Relaxed structures: P21/c MoO2(100) on Fm-3m Al(111)

1 cell of MoO2(100) on 4 of Al(111), with [010] along [1-21]; the film is strained by +0.1% and −0.2% in the plane and +0.1% along its normal. The learned potential PET-MAD placed the film on the substrate, for up to three pairs of terminations. DFT then relaxed up to 6 Å on each side of the interface, with the rest of the substrate held and the rest of the film rigid, and the same atoms of each slab alone.

The interface (24 Al, 12 Mo and 24 O atoms), relaxed in r2SCAN+rVV10:
60
Lattice="0 4.8717 0 -5.6254 0 0 0 0 40.32" pbc="T T F"
Al -4.221 0.803 6.823
Al -1.408 0.803 6.823
Al -2.814 3.239 6.823
Al -0.002 3.239 6.823
Al -5.624 1.62 9.142
Al -2.811 1.62 9.142
Al -4.217 4.056 9.142
Al -1.405 4.056 9.142
Al -2.813 0 11.438
Al 0 0 11.438
Al -4.219 2.436 11.438
Al -1.406 2.436 11.438
Al -4.219 0.812 13.734
Al -1.406 0.812 13.734
Al -2.813 3.248 13.734
Al 0 3.248 13.734
Al -4.234 4.075 16.037
Al -1.401 4.077 16.038
Al -2.815 1.646 16.052
Al -0.006 1.658 16.079
Al -2.817 0.004 18.273
Al -0.003 4.858 18.286
Al -4.235 2.452 18.453
Al -1.434 2.461 18.453
O -4.245 2.349 20.245
O -1.436 2.485 20.248
Mo -2.743 1.225 21.068
Mo -5.557 3.605 21.068
O -1.229 0.061 21.584
O -4.043 4.771 21.583
O -3.155 2.299 22.653
O -0.341 2.533 22.654
Mo -1.613 1.154 23.23
Mo -4.426 3.678 23.231
O -5.579 0.228 23.994
O -2.766 4.605 23.995
O -1.595 2.159 25.033
O -4.406 2.672 25.032
Mo -5.536 1.24 25.804
Mo -2.719 3.593 25.805
O -3.975 0.136 26.365
O -1.152 4.692 26.368
O -0.343 2.253 27.448
O -3.163 2.569 27.444
Mo -4.41 1.155 28.006
Mo -1.599 3.671 28.009
O -2.719 0.242 28.8
O -5.531 4.583 28.797
O -4.349 2.163 29.837
O -1.537 2.663 29.835
Mo -2.678 1.268 30.59
Mo -5.491 3.553 30.589
O -1.11 0.125 31.141
O -3.922 4.698 31.146
O -3.057 2.278 32.301
O -0.246 2.545 32.295
Mo -1.525 1.031 32.759
Mo -4.336 3.788 32.761
O -5.57 0.092 33.501
O -2.759 4.732 33.503

The strained slab of P21/c MoO2(100) alone (12 Mo and 24 O atoms), relaxed in r2SCAN+rVV10:
36
Lattice="0 4.8717 0 -5.6254 0 0 0 0 26.88" pbc="T T F"
O -4.388 2.292 6.864
O -1.575 2.562 6.864
Mo -2.757 1.362 7.614
Mo -5.569 3.493 7.614
O -1.228 0.134 8.057
O -4.041 4.72 8.058
O -3.199 2.271 9.221
O -0.386 2.583 9.221
Mo -1.627 1.137 9.767
Mo -4.439 3.717 9.768
O -5.58 0.256 10.513
O -2.767 4.599 10.515
O -1.602 2.151 11.567
O -4.413 2.699 11.566
Mo -5.535 1.25 12.337
Mo -2.718 3.603 12.338
O -3.974 0.146 12.898
O -1.151 4.703 12.901
O -0.342 2.263 13.981
O -3.162 2.579 13.978
Mo -4.409 1.165 14.539
Mo -1.597 3.681 14.542
O -2.718 0.252 15.333
O -5.53 4.593 15.33
O -4.348 2.173 16.37
O -1.536 2.673 16.368
Mo -2.677 1.279 17.123
Mo -5.49 3.563 17.122
O -1.109 0.135 17.675
O -3.921 4.708 17.679
O -3.056 2.289 18.834
O -0.245 2.555 18.829
Mo -1.524 1.041 19.292
Mo -4.335 3.798 19.294
O -5.569 0.102 20.034
O -2.758 4.742 20.037
